Relaxed structures from a DFT study of off-center Ar on Nb's site in Nb (Im-3m)

They can include metastable forms and reference structures, such as a clean host or a free molecule. Learned potentials proposed many of the starting structures, and made any amorphous part.

A periodic cell (ArNb215), relaxed in r2SCAN:
216
Lattice="-9.9131 9.9131 9.9131 9.9131 -9.9131 9.9131 9.9131 9.9131 -9.9131" pbc="T T T"
Nb 8.176 11.583 -8.176
Nb 6.603 6.601 -6.603
Nb 6.608 9.913 -6.608
Nb 6.58 13.233 -6.58
Nb 9.913 9.893 -6.525
Nb 4.956 4.956 -4.956
Nb 8.263 4.958 -4.959
Nb 11.563 4.958 -4.959
Nb 4.956 8.269 -4.956
Nb 8.255 8.251 -4.956
Nb 11.571 8.251 -4.956
Nb 4.952 11.563 -4.952
Nb 8.255 11.568 -4.941
Nb 6.616 3.3 -3.301
Nb 9.913 3.3 -3.301
Nb 13.21 3.3 -3.301
Nb 3.296 6.611 -3.296
Nb 6.611 6.613 -3.303
Nb 9.913 6.607 -3.305
Nb 3.3 9.916 -3.3
Nb 6.608 9.913 -3.297
Nb 9.913 9.905 -3.284
Nb 3.301 13.216 -3.301
Nb 1.654 4.966 -1.654
Nb 8.263 4.956 -1.653
Nb 11.563 4.956 -1.653
Nb 1.652 8.266 -1.652
Nb 4.956 8.261 -1.652
Nb 1.653 11.565 -1.653
Nb 1.656 14.871 -1.656
Nb 1.655 18.149 -1.655
Nb 4.96 4.955 -1.646
Nb 14.867 4.955 -1.646
Nb 8.262 8.258 -1.65
Nb 11.565 8.258 -1.65
Nb 4.954 11.567 -1.649
Nb 8.258 11.563 -1.647
Nb 9.913 -0.001 0
Ar 0 0.657 0
Nb 3.318 3.299 0
Nb 6.619 3.304 0
Nb 9.913 3.306 0
Nb 13.207 3.304 0
Nb 16.509 3.299 0
Nb 0 3.41 0
Nb 0 6.629 0
Nb 3.306 6.612 0
Nb 6.613 6.612 0
Nb 9.913 6.602 0
Nb 0 9.916 0
Nb 3.308 9.914 0
Nb 6.603 9.912 0
Nb 0 13.197 0
Nb 3.303 13.219 0
Nb 0 16.464 0
Nb 3.293 16.527 0
Nb 4.96 4.955 1.646
Nb 14.867 4.955 1.646
Nb 8.262 8.258 1.65
Nb 11.565 8.258 1.65
Nb 4.954 11.567 1.649
Nb 8.258 11.563 1.647
Nb 1.737 1.67 1.737
Nb 4.972 1.655 1.658
Nb 8.266 1.65 1.655
Nb 11.561 1.65 1.655
Nb 14.854 1.655 1.658
Nb -1.654 4.966 1.654
Nb 1.654 4.966 1.654
Nb 8.263 4.956 1.653
Nb 11.563 4.956 1.653
Nb -1.652 8.266 1.652
Nb 1.652 8.266 1.652
Nb 4.956 8.261 1.652
Nb -1.653 11.565 1.653
Nb 1.653 11.565 1.653
Nb -1.656 14.871 1.656
Nb 1.656 14.871 1.656
Nb -1.655 18.149 1.655
Nb 1.655 18.149 1.655
Nb 3.311 -3.312 3.311
Nb 6.61 -3.301 3.302
Nb 9.913 -3.301 3.301
Nb 13.216 -3.301 3.302
Nb 3.305 -0.001 3.305
Nb 6.616 0 3.305
Nb 9.913 -0.002 3.31
Nb 13.21 0 3.305
Nb 0 3.299 3.318
Nb 3.333 3.32 3.333
Nb 6.616 3.3 3.301
Nb 9.913 3.3 3.301
Nb 13.21 3.3 3.301
Nb -3.296 6.611 3.296
Nb 0 6.612 3.306
Nb 3.296 6.611 3.296
Nb 6.611 6.613 3.303
Nb 9.913 6.607 3.305
Nb -3.3 9.916 3.3
Nb 0 9.914 3.308
Nb 3.3 9.916 3.3
Nb 6.608 9.913 3.297
Nb 9.913 9.905 3.284
Nb -3.301 13.216 3.301
Nb 0 13.219 3.303
Nb 3.301 13.216 3.301
Nb 0 16.527 3.293
Nb 8.255 11.568 4.941
Nb 4.957 -4.957 4.957
Nb 8.261 -1.652 4.957
Nb 11.565 -1.652 4.957
Nb 4.957 -1.645 4.957
Nb 4.961 1.65 4.961
Nb 1.658 1.655 4.972
Nb 8.264 1.654 4.959
Nb 11.562 1.654 4.959
Nb -4.956 4.956 4.956
Nb -1.646 4.955 4.96
Nb 1.646 4.955 4.96
Nb 4.956 4.956 4.956
Nb 8.263 4.958 4.959
Nb 11.563 4.958 4.959
Nb -4.956 8.269 4.956
Nb -1.652 8.261 4.956
Nb 1.652 8.261 4.956
Nb 4.956 8.269 4.956
Nb 8.255 8.251 4.956
Nb 11.571 8.251 4.956
Nb -4.952 11.563 4.952
Nb -1.649 11.567 4.954
Nb 1.649 11.567 4.954
Nb 4.952 11.563 4.952
Nb 9.913 9.893 6.525
Nb 3.302 -3.301 6.61
Nb 6.618 -3.302 6.618
Nb 9.913 -3.302 6.607
Nb 3.305 0 6.616
Nb 6.613 0.003 6.613
Nb 9.913 0.001 6.605
Nb -3.301 3.3 6.616
Nb 0 3.304 6.619
Nb 3.301 3.3 6.616
Nb 6.612 3.302 6.612
Nb 9.913 3.306 6.611
Nb -6.603 6.601 6.603
Nb -3.303 6.613 6.611
Nb 0 6.612 6.613
Nb 3.303 6.613 6.611
Nb 6.603 6.601 6.603
Nb 9.913 6.614 6.621
Nb -6.608 9.913 6.608
Nb -3.297 9.913 6.608
Nb 0 9.912 6.603
Nb 3.297 9.913 6.608
Nb 6.608 9.913 6.608
Nb -6.58 13.233 6.58
Nb 6.58 13.233 6.58
Nb -8.176 11.583 8.176
Nb 8.176 11.583 8.176
Nb 8.259 -4.947 8.259
Nb 4.957 -1.652 8.261
Nb 8.261 -1.647 8.261
Nb 1.655 1.65 8.266
Nb 4.959 1.654 8.264
Nb 8.26 1.652 8.26
Nb -4.959 4.958 8.263
Nb -1.653 4.956 8.263
Nb 1.653 4.956 8.263
Nb 4.959 4.958 8.263
Nb 8.257 4.957 8.257
Nb 8.258 8.236 8.258
Nb -4.956 8.251 8.255
Nb -1.65 8.258 8.262
Nb 1.65 8.258 8.262
Nb 4.956 8.251 8.255
Nb -4.941 11.568 8.255
Nb -1.647 11.563 8.258
Nb 1.647 11.563 8.258
Nb 4.941 11.568 8.255
Nb 3.301 -3.301 9.913
Nb 6.607 -3.302 9.913
Nb 0 -0.001 9.913
Nb 3.31 -0.002 9.913
Nb 6.605 0.001 9.913
Nb -3.301 3.3 9.913
Nb 0 3.306 9.913
Nb 3.301 3.3 9.913
Nb 6.611 3.306 9.913
Nb -3.305 6.607 9.913
Nb 0 6.602 9.913
Nb 3.305 6.607 9.913
Nb 6.621 6.614 9.913
Nb -6.525 9.893 9.913
Nb -3.284 9.905 9.913
Nb 3.284 9.905 9.913
Nb 6.525 9.893 9.913
Nb 4.957 -1.652 11.565
Nb 1.655 1.65 11.561
Nb 4.959 1.654 11.562
Nb -4.959 4.958 11.563
Nb -1.653 4.956 11.563
Nb 1.653 4.956 11.563
Nb 4.959 4.958 11.563
Nb -4.956 8.251 11.571
Nb -1.65 8.258 11.565
Nb 1.65 8.258 11.565
Nb 4.956 8.251 11.571
Nb 3.302 -3.301 13.216
Nb 3.305 0 13.21
Nb -3.301 3.3 13.21
Nb 0 3.304 13.207
Nb 3.301 3.3 13.21
Nb 1.658 1.655 14.854
Nb -1.646 4.955 14.867
Nb 1.646 4.955 14.867
Nb 0 3.299 16.509
